Relaxed structures: CrAl5

In CrAl5, one Al atom in 30 (next to 9 Al and 3 Cr) was replaced by Ga or Pb. All runs used one cell of 36 atoms, in which the atoms and the lattice relaxed.

CrAl5 (C2/c), relaxed in r2SCAN:
{"group": "C2/c", "cell": {"a": 8.341, "b": 4.815, "c": 9.033, "beta": 107.9}, "sites": [["Al", "4e", 0, 0.4019, 0.25], ["Al", "8f", 0.0809, 0.25, 0.9928], ["Al", "8f", 0.174, 0.0762, 0.75], ["Cr", "4d", 0.25, 0.25, 0.5]]}

Ga substituting for Al (next to 9 Al and 3 Cr) in CrAl5 (C2/c), 1 in 30, relaxed in PBEsol:
36
Lattice="-0.0003 -8.3789 0.0007 -7.257 -4.1897 0.0019 -2.4172 -1.3959 -8.5603" pbc="T T T"
Cr -7.251 -9.779 -8.556
Cr -2.417 -9.769 -8.556
Al -4.837 -8.378 -8.49
Al -7.256 -4.19 -8.49
Ga -2.417 -4.189 -8.494
Al -8.103 -11.1 -6.418
Al -5.685 -9.847 -6.42
Al -7.981 -8.376 -6.426
Al -3.142 -8.377 -6.42
Al -5.685 -6.909 -6.419
Al -8.105 -5.656 -6.417
Al -3.263 -5.656 -6.429
Al -5.561 -4.189 -6.419
Al -3.266 -2.723 -6.429
Al -2.417 -4.188 -4.355
Cr -4.838 -11.17 -4.276
Al -4.838 -8.378 -4.347
Cr -7.255 -6.982 -4.27
Cr -2.419 -6.983 -4.278
Al -7.255 -4.19 -4.346
Al -7.257 -9.776 -4.21
Al -2.422 -9.775 -4.21
Al -4.834 -5.586 -4.211
Al -6.409 -11.247 -2.136
Al -4.117 -9.775 -2.136
Al -6.41 -8.308 -2.135
Al -1.569 -8.309 -2.136
Al -3.991 -7.056 -2.135
Al -6.531 -5.587 -2.136
Al -1.695 -5.584 -2.139
Al -3.987 -4.116 -2.139
Al -1.571 -2.863 -2.139
Al -7.256 -9.784 -0.067
Al -2.427 -9.772 -0.068
Al -4.831 -5.58 -0.067
Cr -2.425 -4.192 0.002

Ga substituting for Al (next to 9 Al and 3 Cr) in CrAl5 (C2/c), 1 in 30, relaxed in r2SCAN:
36
Lattice="-0.0006 -8.3476 0.0009 -7.2303 -4.1743 0.0022 -2.408 -1.3905 -8.5838" pbc="T T T"
Cr -7.223 -9.742 -8.579
Cr -2.408 -9.731 -8.58
Al -4.819 -8.347 -8.521
Al -7.229 -4.175 -8.52
Ga -2.408 -4.173 -8.524
Al -8.068 -11.068 -6.435
Al -5.658 -9.801 -6.438
Al -7.961 -8.346 -6.443
Al -3.141 -8.345 -6.438
Al -5.659 -6.893 -6.437
Al -8.069 -5.626 -6.434
Al -3.247 -5.626 -6.446
Al -5.552 -4.173 -6.436
Al -3.249 -2.721 -6.445
Al -4.82 -8.347 -4.352
Al -7.229 -4.174 -4.351
Al -2.408 -4.173 -4.36
Cr -4.82 -11.129 -4.287
Cr -7.228 -6.956 -4.281
Cr -2.41 -6.957 -4.289
Al -7.23 -9.74 -4.228
Al -2.413 -9.738 -4.229
Al -4.817 -5.565 -4.229
Al -6.391 -11.195 -2.141
Al -4.09 -9.739 -2.141
Al -6.391 -8.287 -2.141
Al -1.569 -8.287 -2.142
Al -3.982 -7.02 -2.141
Al -6.496 -5.566 -2.143
Al -1.678 -5.564 -2.145
Al -3.978 -4.111 -2.144
Al -1.571 -2.844 -2.146
Al -7.229 -9.748 -0.06
Al -2.419 -9.736 -0.061
Al -4.813 -5.559 -0.06
Cr -2.416 -4.177 0.002

Pb substituting for Al (next to 9 Al and 3 Cr) in CrAl5 (C2/c), 1 in 30, spin-polarized, relaxed in PBEsol:
36
Lattice="-0.0009 -8.4681 0.0001 -7.3318 -4.2348 0.0016 -2.4421 -1.4115 -8.611" pbc="T T T"
Cr -2.444 -9.827 -8.607
Al -4.89 -8.467 -8.532
Al -7.326 -4.237 -8.546
Pb -2.445 -4.233 -8.494
Al -8.198 -11.209 -6.473
Al -3.159 -8.468 -6.453
Al -8.194 -5.731 -6.465
Al -5.599 -4.236 -6.464
Al -5.757 -9.966 -6.445
Al -7.954 -8.461 -6.386
Al -5.75 -6.968 -6.446
Al -3.343 -5.818 -6.394
Al -3.358 -2.657 -6.382
Al -7.332 -12.7 -4.398
Al -4.883 -8.469 -4.386
Al -2.445 -4.238 -4.403
Cr -4.899 -11.292 -4.292
Cr -2.438 -7.065 -4.289
Cr -7.326 -7.046 -4.292
Al -7.347 -9.926 -4.233
Al -2.428 -9.832 -4.232
Al -4.886 -5.648 -4.233
Al -6.459 -11.381 -2.161
Al -4.17 -9.885 -2.168
Al -6.467 -8.442 -2.216
Al -6.575 -5.616 -2.209
Al -1.732 -5.633 -2.152
Al -4.023 -4.148 -2.172
Al -1.634 -2.886 -2.219
Al -1.567 -8.38 -2.14
Al -4.033 -7.149 -2.148
Al -7.333 -9.988 -0.08
Al -2.538 -9.824 -0.076
Al -4.796 -5.592 -0.079
Cr -4.842 -8.493 0.001
Cr -2.491 -4.263 0

Pb substituting for Al (next to 9 Al and 3 Cr) in CrAl5 (C2/c), 1 in 30, spin-polarized, relaxed in r2SCAN (doubtful):
36
Lattice="-0.0052 -8.4843 -0.0001 -7.3494 -4.2467 0.0007 -2.4489 -1.4157 -8.7991" pbc="T T T"
Cr -9.797 -14.094 -8.793
Al -4.9 -8.488 -8.75
Al -7.346 -4.245 -8.757
Pb -2.461 -4.247 -8.715
Al -8.209 -11.259 -6.617
Al -5.759 -9.959 -6.588
Al -3.204 -8.483 -6.599
Al -5.739 -7.028 -6.599
Al -8.195 -5.708 -6.616
Al -5.635 -4.244 -6.609
Al -8.031 -8.49 -6.53
Al -3.337 -5.8 -6.535
Al -3.347 -2.692 -6.525
Al -7.353 -12.719 -4.474
Al -4.886 -8.489 -4.461
Al -2.467 -4.258 -4.473
Cr -4.913 -11.311 -4.387
Cr -7.344 -7.066 -4.383
Cr -2.448 -7.081 -4.375
Al -7.37 -9.948 -4.346
Al -2.45 -9.85 -4.348
Al -4.886 -5.66 -4.35
Al -6.489 -8.505 -2.264
Al -6.546 -5.613 -2.257
Al -1.674 -2.864 -2.271
Al -6.496 -11.379 -2.2
Al -4.151 -9.905 -2.205
Al -1.59 -8.424 -2.186
Al -4.054 -7.139 -2.193
Al -1.711 -5.65 -2.195
Al -4.053 -4.185 -2.21
Al -7.357 -10.015 -0.056
Al -4.809 -5.606 -0.063
Al -2.548 -9.841 -0.047
Cr -4.856 -8.508 0
Cr -2.51 -4.274 0
